Relaxed crystal structures

CdAl4Sb4S (Imm2), relaxed in r2SCAN:
{"group": "Imm2", "cell": {"a": 4.347, "b": 21.407, "c": 6.106}, "sites": [["Cd", "2a", 0, 0, 0.02], ["Al", "4d", 0, 0.2032, -0.0271], ["Al", "4d", 0, 0.4072, 0.9841], ["S", "2b", 0, 0.5, 0.7803], ["Sb", "4d", 0, 0.1003, 0.7313], ["Sb", "4d", 0, 0.306, 0.7246]]}

CdAl4Sb4Te (R3m), relaxed in r2SCAN:
{"group": "R3m", "cell": {"a": 4.402, "c": 54.492}, "sites": [["Cd", "3a", 0, 0, 0], ["Al", "3a", 0, 0, 0.2016], ["Al", "3a", 0, 0, 0.4046], ["Al", "3a", 0, 0, 0.6002], ["Al", "3a", 0, 0, 0.803], ["Sb", "3a", 0, 0, 0.1523], ["Sb", "3a", 0, 0, 0.5509], ["Sb", "3a", 0, 0, 0.7537], ["Sb", "3a", 0, 0, 0.9493], ["Te", "3a", 0, 0, 0.3562]]}

Hg2CdTe2Se (P3m1), relaxed in r2SCAN:
{"group": "P3m1", "cell": {"a": 4.55, "c": 11.127}, "sites": [["Cd", "1a", 0, 0, 0], ["Se", "1b", "1/3", "2/3", 0.065], ["Hg", "1b", "1/3", "2/3", 0.3069], ["Te", "1c", "2/3", "1/3", 0.3975], ["Hg", "1c", "2/3", "1/3", 0.6518], ["Te", "1a", 0, 0, 0.7436]]}
